Relaxed structures: Pm-3m TmTl(110) on Pna21 MgGeN2(010)

3 cells of TmTl(110) on 2 of MgGeN2(010), with [1-10] along [001]; the film is strained by −1.3% and −1.6% in the plane and +1.6% along its normal. The learned potential PET-MAD placed the film on the substrate, for up to three pairs of terminations. DFT then relaxed up to 6 Å on each side of the interface, with the rest of the substrate held and the rest of the film rigid, and the same atoms of each slab alone.

The interface (24 Ge, 24 Mg, 48 N, 15 Tl and 15 Tm atoms), relaxed in r2SCAN+rVV10:
126
Lattice="5.1618 0 0 0 10.9811 0 0 0 46.08" pbc="T T F"
N 3.082 2.248 7.061
N 3.082 7.739 7.061
Mg 5.083 2.253 7.22
Mg 5.083 7.743 7.22
N 0.708 0.36 7.337
N 0.708 5.85 7.337
Ge 2.46 0.684 7.498
Ge 2.46 6.175 7.498
N 3.285 5.142 8.741
N 3.285 10.633 8.741
Mg 2.57 3.246 8.79
Ge 5.141 5.087 8.847
Mg 2.57 8.737 8.79
Ge 5.141 10.577 8.847
N 0.475 3.3 8.955
N 0.475 8.79 8.955
N 0.487 0.559 10.373
N 0.487 6.05 10.373
Mg 2.586 0.473 10.543
Ge 5.115 2.349 10.484
Mg 2.586 5.964 10.543
Ge 5.115 7.84 10.484
N 3.26 2.425 10.604
N 3.26 7.916 10.604
N 0.681 3.075 12.021
N 0.681 8.566 12.021
Ge 2.541 3.15 12.144
Mg 0 5.024 12.127
Ge 2.541 8.641 12.144
Mg 0 10.514 12.127
N 3.069 4.941 12.26
N 3.069 10.431 12.26
N 3.069 2.195 13.666
N 3.069 7.686 13.666
Ge 2.541 0.405 13.781
Mg 0 2.278 13.799
Ge 2.541 5.896 13.781
Mg 0 7.769 13.799
N 0.681 0.33 13.904
N 0.681 5.82 13.904
N 3.262 5.161 15.318
N 3.262 10.651 15.318
Mg 2.58 3.212 15.423
Ge 5.122 5.086 15.441
Mg 2.58 8.703 15.423
Ge 5.122 10.576 15.441
N 0.488 3.295 15.556
N 0.488 8.786 15.556
N 0.488 0.55 16.962
N 0.488 6.04 16.962
Mg 2.58 0.467 17.095
Ge 5.122 2.34 17.078
Mg 2.58 5.957 17.095
Ge 5.122 7.831 17.078
N 3.262 2.415 17.201
N 3.262 7.906 17.201
N 0.681 3.075 18.615
N 0.681 8.566 18.615
Ge 2.541 3.15 18.737
Mg 0 5.024 18.72
Ge 2.541 8.641 18.737
Mg 0 10.514 18.72
N 3.069 4.941 18.853
N 3.069 10.431 18.853
N 3.069 2.195 20.259
N 3.069 7.686 20.259
Ge 2.541 0.405 20.374
Mg 0 2.278 20.392
Ge 2.541 5.896 20.374
Mg 0 7.769 20.392
N 0.683 0.336 20.513
N 0.684 5.817 20.49
N 3.265 5.141 21.899
N 3.26 10.685 21.943
Mg 2.584 3.182 22.044
Ge 5.122 5.067 22.013
Mg 2.57 8.734 21.995
N 0.483 8.805 22.109
Ge 5.122 10.589 22.052
N 0.482 3.276 22.154
N 0.501 6.066 23.496
N 0.481 0.527 23.624
Mg 2.583 5.989 23.648
Ge 5.13 7.85 23.626
Ge 5.133 2.338 23.706
N 3.276 7.943 23.75
Mg 2.591 0.417 23.805
N 3.275 2.38 23.846
N 0.705 8.579 25.119
N 0.711 3.179 25.162
Mg 0.004 5.087 25.209
Ge 2.574 3.243 25.373
N 3.073 5.066 25.417
Ge 2.532 8.48 25.356
Mg 0.011 10.436 25.365
N 3.061 10.442 25.825
Tm 2.979 1.15 27.197
Tm 2.921 5.417 27.464
Tl 0.364 7.228 27.823
Tl 0.327 3.305 27.937
Tm 3.044 9.108 27.931
Tl 0.443 10.851 28.309
Tl 2.924 3.467 30.317
Tm 0.351 5.254 30.535
Tl 2.94 7.046 30.472
Tm 0.365 8.902 30.634
Tl 2.925 10.889 30.615
Tm 0.343 1.747 30.682
Tm 2.939 1.677 33.216
Tl 0.358 3.507 33.216
Tm 2.939 5.337 33.216
Tl 0.358 7.167 33.216
Tm 2.939 8.997 33.216
Tl 0.358 10.827 33.216
Tm 0.356 1.675 35.927
Tm 0.356 5.335 35.927
Tm 0.356 8.996 35.927
Tl 2.94 3.506 35.962
Tl 2.94 7.166 35.962
Tl 2.94 10.826 35.962
Tm 2.929 1.66 38.708
Tm 2.929 5.32 38.708
Tm 2.929 8.98 38.708
Tl 0.346 3.491 38.785
Tl 0.346 7.151 38.785
Tl 0.346 10.811 38.785

The strained slab of Pm-3m TmTl(110) alone (15 Tl and 15 Tm atoms), relaxed in r2SCAN+rVV10:
30
Lattice="5.1618 0 0 0 10.9811 0 0 0 25.6" pbc="T T F"
Tl 0.261 3.521 7.346
Tl 0.261 7.178 7.355
Tl 0.261 10.843 7.36
Tm 2.848 1.693 7.466
Tm 2.848 5.349 7.465
Tm 2.848 9.011 7.468
Tm 0.299 1.696 10.135
Tl 2.88 3.525 10.143
Tm 0.299 5.354 10.134
Tl 2.881 7.183 10.144
Tm 0.299 9.014 10.138
Tl 2.881 10.846 10.144
Tm 2.895 1.698 12.803
Tl 0.314 3.528 12.803
Tm 2.895 5.359 12.803
Tl 0.314 7.189 12.803
Tm 2.895 9.019 12.803
Tl 0.314 10.849 12.803
Tm 0.312 1.697 15.514
Tl 2.896 3.527 15.549
Tm 0.312 5.357 15.514
Tl 2.896 7.188 15.549
Tm 0.312 9.017 15.514
Tl 2.896 10.848 15.549
Tm 2.885 1.681 18.296
Tm 2.885 5.342 18.296
Tm 2.885 9.002 18.296
Tl 0.302 3.512 18.372
Tl 0.302 7.173 18.372
Tl 0.302 10.833 18.372

The interface (24 Ge, 24 Mg, 48 N, 15 Tl and 15 Tm atoms), relaxed in r2SCAN+rVV10:
126
Lattice="5.1618 0 0 0 10.9811 0 0 0 44.8" pbc="T T F"
N 0.663 3.072 6.548
N 0.663 8.562 6.548
Mg 5.101 4.936 6.699
Mg 5.101 10.427 6.699
N 3.093 4.948 6.833
N 3.093 10.438 6.833
Ge 2.328 3.316 6.966
Ge 2.328 8.806 6.966
N 3.085 2.194 8.203
N 3.085 7.685 8.203
Ge 2.533 0.418 8.318
Mg 5.147 2.266 8.297
Ge 2.533 5.909 8.318
Mg 5.147 7.757 8.297
N 0.681 0.328 8.437
N 0.681 5.818 8.437
N 3.261 5.176 9.857
N 3.261 10.666 9.857
Mg 2.581 3.223 9.998
Ge 5.119 5.089 9.983
Mg 2.581 8.714 9.998
Ge 5.119 10.579 9.983
N 0.478 3.295 10.093
N 0.478 8.786 10.093
N 0.488 0.55 11.502
N 0.488 6.04 11.502
Mg 2.58 0.467 11.635
Ge 5.122 2.34 11.617
Mg 2.58 5.957 11.635
Ge 5.122 7.831 11.617
N 3.262 2.415 11.74
N 3.262 7.906 11.74
N 0.681 3.075 13.154
N 0.681 8.566 13.154
Ge 2.541 3.15 13.277
Mg 0 5.024 13.26
Ge 2.541 8.641 13.277
Mg 0 10.514 13.26
N 3.069 4.941 13.393
N 3.069 10.431 13.393
N 3.069 2.195 14.799
N 3.069 7.686 14.799
Ge 2.541 0.405 14.914
Mg 0 2.278 14.931
Ge 2.541 5.896 14.914
Mg 0 7.769 14.931
N 0.681 0.33 15.037
N 0.681 5.82 15.037
N 3.262 5.161 16.451
N 3.262 10.651 16.451
Mg 2.58 3.212 16.556
Ge 5.122 5.086 16.574
Mg 2.58 8.703 16.556
Ge 5.122 10.576 16.574
N 0.488 3.295 16.689
N 0.488 8.786 16.689
N 0.488 0.55 18.095
N 0.488 6.04 18.095
Mg 2.58 0.467 18.228
Ge 5.122 2.34 18.211
Mg 2.58 5.957 18.228
Ge 5.122 7.831 18.211
N 3.262 2.415 18.333
N 3.262 7.906 18.333
N 0.681 3.075 19.747
N 0.681 8.566 19.747
Ge 2.541 3.15 19.87
Mg 0 5.024 19.853
Ge 2.541 8.641 19.87
Mg 0 10.514 19.853
N 3.065 4.939 19.988
N 3.065 10.431 19.99
N 3.067 2.211 21.41
N 3.064 7.673 21.392
Ge 2.527 0.425 21.491
Mg 0.001 2.34 21.537
Ge 2.535 5.88 21.516
Mg 5.152 7.723 21.478
N 0.669 0.401 21.589
N 0.678 5.791 21.66
N 3.234 10.663 23.038
N 3.256 5.149 23.056
N 0.516 8.836 23.11
Ge 5.092 10.587 23.059
Mg 2.627 3.205 23.241
Ge 5.11 5.122 23.238
Mg 2.623 8.677 23.206
N 0.524 3.316 23.325
N 0.419 0.441 24.643
N 0.432 6.148 24.727
Ge 0.045 8.024 24.691
Mg 2.486 0.547 24.776
Ge 0.038 2.305 24.832
Mg 2.475 5.974 24.777
N 3.344 7.831 25.015
N 3.325 2.418 25.075
Tm 4.918 10.526 26.586
Tm 4.45 6.892 26.928
Tm 3.856 3.333 26.975
Tl 2.199 8.964 27.016
Tl 1.306 1.962 27.556
Tl 1.835 5.414 27.578
Tl 4.407 9.148 29.653
Tm 1.812 10.906 29.712
Tl 4.307 1.729 29.876
Tl 4.288 5.483 29.882
Tm 1.775 7.407 29.852
Tm 1.717 3.642 30.041
Tl 1.748 1.791 32.514
Tm 4.329 3.621 32.514
Tl 1.748 5.451 32.514
Tm 4.329 7.281 32.514
Tl 1.748 9.111 32.514
Tm 4.329 10.941 32.514
Tm 1.746 3.619 35.225
Tm 1.746 7.28 35.225
Tm 1.746 10.94 35.225
Tl 4.33 1.79 35.26
Tl 4.33 5.45 35.26
Tl 4.33 9.11 35.26
Tm 4.318 3.604 38.007
Tm 4.318 7.264 38.007
Tm 4.318 10.925 38.007
Tl 1.735 1.774 38.083
Tl 1.735 5.435 38.083
Tl 1.735 9.095 38.083
